Relaxed structures: P31c Si3N4(10-10) on Pnma Sb2S3(100)

2 cells of Si3N4(10-10) on 2 of Sb2S3(100), with [1-210] along [010]; the film is strained by −0.1% and −0.9% in the plane and +0.4% along its normal. The learned potential PET-MAD placed the film on the substrate, for up to three pairs of terminations. DFT then relaxed up to 6 Å on each side of the interface, with the rest of the substrate held and the rest of the film rigid, and the same atoms of each slab alone.

The strained slab of P31c Si3N4(10-10) alone (96 N and 72 Si atoms), relaxed in r2SCAN+rVV10:
168
Lattice="7.6777 0 0 0 11.2201 0 0 0 32" pbc="T T F"
Si 6.86 2.912 6.53
Si 6.86 8.523 6.53
N 7.152 4.548 6.668
N 7.153 10.159 6.668
N 2.239 5.138 6.798
N 2.239 10.748 6.798
N 0.059 1.621 7.001
N 5.248 3.033 7.039
N 0.059 7.231 7.001
N 5.248 8.642 7.039
Si 0.745 5.597 7.153
Si 0.746 11.207 7.153
N 4.689 0.295 7.385
N 4.688 5.905 7.385
Si 5.677 4.63 7.645
Si 5.677 10.24 7.644
Si 3.094 5.609 8.137
Si 3.095 11.219 8.137
Si 4.801 1.793 8.152
Si 4.801 7.403 8.152
N 3.243 1.678 8.838
Si 0 1.754 8.82
N 3.243 7.287 8.838
Si 0 7.364 8.82
N 0.726 0.236 8.968
N 0.726 5.846 8.968
N 6.063 1.799 9.339
N 0.84 3.122 9.325
N 6.094 4.537 9.319
N 6.063 7.409 9.339
N 0.839 8.732 9.325
N 6.094 10.147 9.318
N 3.361 4.415 9.442
N 3.361 10.025 9.442
Si 2.504 2.92 9.764
Si 2.504 8.53 9.764
Si 0.039 4.557 9.853
Si 0.039 10.167 9.853
Si 4.785 4.569 10.412
Si 4.785 10.179 10.412
Si 5.76 1.779 11.011
Si 5.76 7.389 11.011
N 4.869 0.356 11.421
N 4.887 3.181 11.439
N 4.869 5.966 11.421
N 4.887 8.791 11.439
N 2.277 2.648 11.485
N 2.277 8.258 11.485
N 0.132 4.501 11.579
N 0.132 10.111 11.579
N 7.25 1.669 11.896
N 7.25 7.279 11.896
Si 0.705 2.949 12.168
Si 0.705 8.559 12.168
Si 3.607 2.947 12.557
Si 3.607 8.557 12.557
Si 7.445 0.142 12.716
Si 7.445 5.752 12.716
Si 4.543 0.145 13.104
Si 4.543 5.755 13.104
N 3.409 4.476 13.376
N 3.409 10.086 13.376
N 3.942 1.677 13.686
N 3.942 7.287 13.686
N 6.108 5.422 13.757
N 6.108 11.032 13.757
N 1.038 0.366 13.878
N 1.055 3.169 13.858
N 1.038 5.976 13.878
N 1.055 8.779 13.858
Si 1.949 4.586 14.302
Si 1.949 10.196 14.302
Si 0.955 1.784 14.87
Si 0.955 7.394 14.87
Si 6.321 0.135 15.443
Si 3.875 1.791 15.418
Si 6.321 5.745 15.443
Si 3.875 7.401 15.418
N 7.115 1.668 15.694
N 7.115 7.278 15.694
N 4.69 0.365 15.978
N 2.256 1.786 16.002
N 4.689 3.17 16.026
N 2.256 4.592 16.002
N 4.69 5.975 15.978
N 2.256 7.396 16.002
N 4.689 8.78 16.026
N 2.256 10.202 16.002
N 7.115 4.474 16.311
N 7.115 10.084 16.311
Si 6.322 2.941 16.56
Si 3.874 4.597 16.585
Si 6.322 8.551 16.56
Si 3.874 10.207 16.585
Si 0.955 4.591 17.133
Si 0.955 10.201 17.133
Si 1.949 1.782 17.701
Si 1.949 7.392 17.701
N 1.052 0.366 18.144
N 1.037 3.172 18.125
N 1.052 5.976 18.144
N 1.037 8.782 18.125
N 6.108 2.618 18.246
N 6.108 8.228 18.246
N 3.941 4.48 18.317
N 3.941 10.09 18.317
N 3.411 1.669 18.626
N 3.411 7.279 18.626
Si 4.543 2.949 18.899
Si 4.543 8.559 18.899
Si 7.446 2.947 19.287
Si 7.446 8.557 19.287
Si 3.607 0.142 19.447
Si 3.607 5.752 19.447
Si 0.704 0.145 19.834
Si 0.704 5.755 19.834
N 7.248 4.476 20.106
N 7.248 10.086 20.106
N 0.103 1.677 20.416
N 0.103 7.287 20.416
N 2.269 5.422 20.487
N 2.269 11.032 20.487
N 4.881 0.369 20.562
N 4.869 3.16 20.579
N 4.881 5.979 20.562
N 4.869 8.77 20.579
Si 5.762 4.582 20.988
Si 5.762 10.192 20.988
Si 4.782 1.76 21.58
Si 4.782 7.37 21.58
Si 0.029 1.741 22.14
Si 0.029 7.351 22.14
Si 2.497 0.104 22.215
Si 2.497 5.714 22.215
N 3.347 1.606 22.527
N 3.347 7.216 22.527
N 0.833 0.305 22.666
N 6.085 1.723 22.676
N 6.058 4.597 22.661
N 0.833 5.915 22.666
N 6.085 7.333 22.676
N 6.058 10.207 22.661
N 0.719 3.029 23.012
N 0.719 8.639 23.012
N 3.231 4.475 23.151
Si 7.675 4.54 23.165
N 3.231 10.085 23.151
Si 7.675 10.15 23.165
Si 3.085 2.79 23.846
Si 4.789 4.588 23.837
Si 3.085 8.4 23.846
Si 4.789 10.198 23.837
Si 5.661 1.811 24.344
Si 5.661 7.421 24.344
N 4.677 3.088 24.601
N 4.677 8.698 24.601
Si 0.736 2.77 24.835
Si 0.736 8.38 24.835
N 5.228 0.215 24.958
N 0.041 4.41 24.98
N 5.228 5.825 24.958
N 0.041 10.02 24.98
N 2.224 2.299 25.173
N 2.224 7.909 25.173
N 7.136 1.731 25.318
N 7.136 7.341 25.318
Si 6.838 0.092 25.462
Si 6.838 5.702 25.462

The interface (96 N, 48 S, 32 Sb and 72 Si atoms), relaxed in r2SCAN+rVV10:
248
Lattice="7.6777 0 0 0 11.2201 0 0 0 57.6" pbc="T T F"
S 0.951 2.081 6.823
S 4.79 2.081 6.823
Sb 2.872 0.428 7.513
Sb 6.71 0.428 7.513
S 2.871 4.945 7.564
S 6.71 4.945 7.564
S 0.956 9.772 8.64
S 4.794 9.772 8.64
Sb 0.952 3.829 8.751
Sb 4.791 3.829 8.751
Sb 2.875 7.598 9.501
Sb 6.714 7.598 9.501
S 2.875 1.307 9.783
S 6.713 1.307 9.783
S 0.954 6.249 10.535
S 4.793 6.249 10.535
Sb 0.949 10.801 10.876
Sb 4.788 10.801 10.876
S 2.873 9.023 11.552
S 6.712 9.023 11.552
S 0.96 3.47 12.554
S 4.799 3.47 12.554
Sb 2.879 5.224 13.206
Sb 6.718 5.224 13.206
S 2.879 0.681 13.478
S 6.718 0.681 13.478
S 0.96 6.979 14.326
S 4.799 6.979 14.326
Sb 0.96 1.948 14.571
Sb 4.799 1.948 14.571
Sb 2.879 9.272 15.227
Sb 6.718 9.272 15.227
S 2.879 4.241 15.472
S 6.718 4.241 15.472
S 0.96 10.539 16.321
S 4.799 10.539 16.321
Sb 0.96 5.997 16.592
Sb 4.799 5.997 16.592
S 2.879 7.751 17.244
S 6.718 7.751 17.244
S 0.96 2.14 18.275
S 4.799 2.14 18.275
Sb 2.879 0.387 18.928
Sb 6.718 0.387 18.928
S 2.879 4.929 19.199
S 6.718 4.929 19.199
S 0.96 9.851 20.048
S 4.799 9.851 20.048
Sb 0.96 3.662 20.293
Sb 4.799 3.662 20.293
Sb 2.879 7.558 20.949
Sb 6.718 7.558 20.949
S 2.879 1.369 21.193
S 6.718 1.369 21.193
S 0.96 6.291 22.042
S 4.799 6.291 22.042
Sb 0.96 10.834 22.314
Sb 4.799 10.834 22.314
S 2.879 9.08 22.966
S 6.718 9.08 22.966
S 4.836 3.548 24.12
S 0.833 3.555 24.227
Sb 2.743 5.473 24.81
Sb 6.694 5.579 24.827
S 6.773 0.648 24.971
S 2.826 0.826 25.073
S 4.739 7.11 25.715
S 0.97 7.036 25.799
Sb 0.875 2.043 26.138
Sb 4.69 2.41 26.211
Sb 6.722 9.745 26.354
Sb 2.844 9.783 26.364
S 2.902 4.142 27
S 6.559 4.504 27.171
S 4.766 10.421 27.803
S 0.948 10.425 27.856
Sb 4.784 6.043 28.107
Sb 0.976 6.156 28.757
S 6.645 7.63 29.288
S 2.728 7.454 30.09
N 5.204 5.153 30.273
N 2.514 10.526 30.386
N 4.88 0.962 30.46
N 0.236 5.219 30.471
N 7.41 10.765 30.677
Si 6.503 6.086 30.877
N 2.628 3.742 30.95
Si 6.35 0.657 31.14
Si 3.875 11.039 31.056
Si 4.071 4.534 31.252
Si 1.216 10.621 31.426
Si 1.35 4.834 31.667
Si 2.234 7.772 32.146
Si 2.185 2.413 32.223
N 1.387 0.895 32.484
N 6.388 6.681 32.519
N 1.308 9.193 32.534
N 6.369 1.385 32.702
N 1.014 3.572 32.75
N 1.437 6.315 32.653
N 4.213 10.767 32.769
N 4.179 5.075 32.855
N 3.749 7.934 33.009
N 3.666 2.369 33.141
Si 4.833 6.625 33.316
Si 4.804 1.073 33.382
Si 0.092 1.05 33.672
Si 0.063 6.579 33.69
Si 3.867 9.463 33.866
Si 3.84 3.849 34.017
Si 0.952 9.414 34.219
Si 0.873 3.827 34.405
N 7.53 10.731 34.507
N 7.488 5.143 34.645
N 0.308 7.892 34.83
N 0.329 2.266 34.906
N 2.514 9.713 34.923
N 2.472 4.17 34.978
N 5.159 6.456 35.01
N 5.155 0.822 35.059
N 5.115 3.635 35.13
N 5.134 9.243 35.051
Si 6.023 5.038 35.513
Si 6.072 10.625 35.465
Si 5.042 7.827 36.047
Si 5.045 2.185 36.081
Si 0.282 2.175 36.609
Si 2.728 3.83 36.634
Si 0.282 7.785 36.609
Si 2.728 9.44 36.634
N 3.522 2.298 36.885
N 3.522 7.908 36.885
N 1.096 0.795 37.217
N 6.34 2.18 37.192
N 1.096 3.6 37.169
N 6.34 4.984 37.192
N 1.096 6.405 37.217
N 6.34 7.79 37.192
N 1.096 9.21 37.169
N 6.34 10.594 37.192
N 3.522 5.102 37.502
N 3.522 10.712 37.502
Si 2.728 1.024 37.75
Si 0.281 4.979 37.776
Si 2.728 6.635 37.75
Si 0.281 10.589 37.776
Si 5.04 4.985 38.324
Si 5.04 10.595 38.324
Si 6.033 2.184 38.892
Si 6.033 7.794 38.892
N 5.121 0.793 39.315
N 5.136 3.6 39.335
N 5.121 6.403 39.315
N 5.136 9.21 39.335
N 2.515 1.347 39.436
N 2.515 6.957 39.436
N 0.348 5.095 39.508
N 0.348 10.705 39.508
N 7.495 2.296 39.816
N 7.495 7.906 39.816
Si 0.95 1.016 40.089
Si 0.95 6.626 40.089
Si 3.852 1.019 40.478
Si 3.852 6.629 40.478
Si 0.013 3.824 40.637
Si 0.013 9.434 40.637
Si 4.788 3.821 41.025
Si 4.788 9.431 41.025
N 3.654 5.099 41.296
N 3.654 10.71 41.296
N 4.187 2.289 41.607
N 4.187 7.899 41.607
N 6.354 4.154 41.678
N 6.354 9.764 41.678
N 1.3 0.797 41.779
N 1.283 3.6 41.799
N 1.3 6.407 41.779
N 1.283 9.21 41.799
Si 2.194 4.99 42.223
Si 2.194 10.6 42.223
Si 1.2 2.181 42.791
Si 1.2 7.791 42.791
Si 4.12 2.175 43.339
Si 4.12 7.785 43.339
Si 6.567 3.83 43.364
Si 6.567 9.44 43.364
N 7.361 2.298 43.615
N 7.361 7.908 43.615
N 4.935 0.795 43.947
N 2.501 2.18 43.922
N 4.935 3.6 43.899
N 2.501 4.984 43.922
N 4.935 6.405 43.947
N 2.501 7.79 43.922
N 4.935 9.21 43.899
N 2.501 10.594 43.922
N 7.361 5.102 44.232
N 7.361 10.712 44.232
Si 6.567 1.024 44.48
Si 4.119 4.979 44.506
Si 6.567 6.635 44.48
Si 4.119 10.589 44.506
Si 1.201 4.985 45.054
Si 1.201 10.595 45.054
Si 2.216 2.235 45.628
Si 2.216 7.845 45.628
N 1.298 0.823 46.002
N 1.298 6.433 46.002
N 6.323 1.333 46.148
N 1.301 3.636 46.091
N 6.323 6.943 46.148
N 1.301 9.245 46.091
N 4.145 5.079 46.251
N 4.145 10.689 46.251
N 3.678 2.379 46.538
N 3.678 7.989 46.538
Si 4.721 1.031 46.756
Si 4.721 6.641 46.756
Si 0.019 1.02 47.124
Si 0.019 6.63 47.124
Si 3.93 3.849 47.514
Si 3.93 9.459 47.514
Si 0.948 3.832 47.78
Si 0.948 9.442 47.78
N 7.527 5.157 48.038
N 7.527 10.767 48.038
N 0.335 2.27 48.243
N 0.335 7.88 48.243
N 4.877 0.802 48.409
N 4.877 6.412 48.409
N 2.505 3.991 48.559
N 2.505 9.601 48.559
N 5.282 3.675 48.715
N 5.282 9.285 48.715
Si 6.046 5.27 48.957
Si 6.046 10.88 48.957
Si 5.035 2.061 49.609
Si 5.035 7.671 49.609
Si 0.102 1.989 49.916
Si 0.102 7.599 49.916
Si 2.502 3.168 50.112
Si 2.502 8.778 50.112
N 6.439 1.025 50.224
N 6.439 6.635 50.224
N 3.77 2.308 50.626
N 3.77 7.918 50.626
N 0.987 3.015 50.794
N 0.987 8.625 50.794

The strained slab of P31c Si3N4(10-10) alone (96 N and 72 Si atoms), relaxed in r2SCAN+rVV10:
168
Lattice="7.6777 0 0 0 11.2201 0 0 0 33.6" pbc="T T F"
N 4.848 0.185 6.552
N 4.849 5.794 6.553
N 7.64 5.151 6.702
N 7.639 10.761 6.702
N 2.599 3.837 7.138
N 2.598 9.447 7.138
Si 6.351 0.346 7.245
Si 6.352 5.956 7.245
Si 3.943 4.794 7.436
Si 3.942 10.404 7.436
Si 1.201 4.879 7.748
Si 1.2 10.49 7.747
Si 2.206 2.479 8.386
Si 2.205 8.09 8.386
N 1.442 0.884 8.637
N 1.442 6.495 8.637
N 6.345 1.185 8.785
N 6.345 6.795 8.785
N 1.029 3.614 8.942
N 1.028 9.225 8.942
N 4.167 5.092 9.108
N 4.167 10.701 9.108
N 3.697 2.365 9.3
N 3.696 7.975 9.299
Si 4.788 1.039 9.576
Si 4.789 6.65 9.576
Si 0.089 1.053 9.841
Si 0.09 6.663 9.841
Si 3.854 3.837 10.225
Si 3.854 9.447 10.225
Si 0.879 3.842 10.597
Si 0.878 9.453 10.597
N 7.515 5.192 10.814
N 7.515 10.802 10.814
N 0.302 2.279 11.103
N 0.302 7.889 11.103
N 2.482 4.128 11.205
N 2.481 9.738 11.205
N 5.145 0.852 11.264
N 5.145 6.462 11.264
N 5.133 3.645 11.35
N 5.133 9.255 11.35
Si 6.052 5.058 11.726
Si 6.052 10.668 11.726
Si 5.047 2.205 12.31
Si 5.047 7.816 12.31
Si 0.282 2.169 12.85
Si 2.728 3.825 12.876
Si 0.282 7.78 12.85
Si 2.728 9.435 12.876
N 3.522 2.292 13.127
N 3.522 7.902 13.127
N 6.34 2.174 13.434
N 1.096 3.595 13.41
N 6.34 4.978 13.434
N 6.34 7.784 13.434
N 1.096 9.205 13.41
N 6.34 10.588 13.434
N 1.096 0.79 13.459
N 1.096 6.4 13.459
N 3.522 5.096 13.743
N 3.522 10.707 13.743
Si 2.728 1.019 13.992
Si 0.281 4.973 14.018
Si 2.728 6.629 13.992
Si 0.281 10.584 14.018
Si 5.04 4.979 14.565
Si 5.04 10.589 14.565
Si 6.033 2.178 15.133
Si 6.033 7.788 15.133
N 5.121 0.788 15.557
N 5.136 3.594 15.577
N 5.121 6.398 15.557
N 5.136 9.204 15.577
N 2.515 1.342 15.678
N 0.348 5.09 15.75
N 2.515 6.952 15.678
N 0.348 10.7 15.75
N 7.495 2.291 16.058
N 7.495 7.901 16.058
Si 0.95 1.011 16.331
Si 0.95 6.621 16.331
Si 3.852 1.013 16.719
Si 3.852 6.623 16.719
Si 0.013 3.818 16.879
Si 0.013 9.428 16.879
Si 4.788 3.815 17.267
Si 4.788 9.425 17.267
N 3.654 5.094 17.538
N 3.654 10.704 17.538
N 4.187 2.283 17.849
N 4.187 7.893 17.849
N 6.354 4.148 17.919
N 6.354 9.758 17.919
N 1.3 0.791 18.02
N 1.283 3.594 18.041
N 1.3 6.402 18.02
N 1.283 9.204 18.041
Si 2.194 4.984 18.464
Si 2.194 10.594 18.464
Si 1.2 2.176 19.033
Si 1.2 7.786 19.033
Si 4.12 2.169 19.581
Si 6.567 3.825 19.606
Si 4.12 7.78 19.581
Si 6.567 9.435 19.606
N 7.361 2.292 19.857
N 7.361 7.902 19.857
N 4.935 3.595 20.14
N 4.935 9.205 20.14
N 4.935 0.79 20.189
N 2.501 2.174 20.164
N 2.501 4.978 20.164
N 4.935 6.4 20.189
N 2.501 7.784 20.164
N 2.501 10.588 20.164
N 7.361 5.096 20.473
N 7.361 10.707 20.473
Si 6.567 1.019 20.722
Si 4.119 4.973 20.748
Si 6.567 6.629 20.722
Si 4.119 10.584 20.748
Si 1.201 4.979 21.296
Si 1.201 10.589 21.296
Si 2.216 2.23 21.87
Si 2.216 7.84 21.87
N 1.298 0.818 22.244
N 1.298 6.428 22.244
N 1.301 3.63 22.333
N 1.301 9.24 22.333
N 6.323 1.328 22.39
N 6.323 6.938 22.39
N 4.145 5.073 22.492
N 4.145 10.683 22.492
N 3.678 2.373 22.78
N 3.678 7.983 22.78
Si 4.721 1.026 22.998
Si 4.721 6.636 22.998
Si 0.019 1.015 23.366
Si 0.019 6.625 23.366
Si 3.93 3.844 23.755
Si 3.93 9.454 23.755
Si 0.948 3.827 24.022
Si 0.948 9.437 24.022
N 7.527 5.151 24.279
N 7.527 10.761 24.279
N 0.335 2.264 24.485
N 0.335 7.874 24.485
N 4.877 0.797 24.65
N 4.877 6.407 24.65
N 2.505 3.986 24.801
N 2.505 9.596 24.801
N 5.282 3.67 24.956
N 5.282 9.28 24.956
Si 6.046 5.265 25.198
Si 6.046 10.875 25.198
Si 5.035 2.056 25.851
Si 5.035 7.666 25.851
Si 0.102 1.984 26.158
Si 0.102 7.594 26.158
Si 2.502 3.162 26.354
Si 2.502 8.772 26.354
N 6.439 1.02 26.465
N 6.439 6.63 26.465
N 3.77 2.303 26.868
N 3.77 7.913 26.868
N 0.987 3.01 27.036
N 0.987 8.62 27.036
